Relaxed surfaces of Hf4ClS7 (P3m1)

Miller indices refer to the conventional cell with roughly a = 7.3 Å, c = 5.8 Å. A slab's termination, or an adsorbate's site, needn't be the most stable one. Unless it was free, the lattice is the bulk crystal's, which may come from another functional.

A (0001) slab (2 Cl, 8 Hf and 14 S atoms), relaxed in r2SCAN+rVV10 with the first 8 atoms held:
24
Lattice="7.2061 0 0 -3.6031 6.2407 0 0 0 23.9576" pbc="T T F"
S 1.819 1.05 10.458
S 5.387 1.05 10.458
S 3.603 4.14 10.458
S 0 4.16 10.538
Cl 3.603 2.08 13.42
S 0 2.092 13.482
S -1.791 5.194 13.482
S 1.791 5.194 13.482
Cl 3.603 2.08 7.493
S 0 2.092 7.562
S -1.791 5.195 7.562
S 1.791 5.195 7.562
Hf 0 0 9.019
Hf -1.742 3.154 9.055
Hf 1.742 3.154 9.055
Hf 0 6.172 9.055
Hf 0 0 14.936
Hf -1.744 3.154 14.975
Hf 1.744 3.154 14.975
Hf 0 6.174 14.975
S 1.819 1.05 16.374
S 5.388 1.05 16.374
S 3.603 4.141 16.374
S 0 4.16 16.462
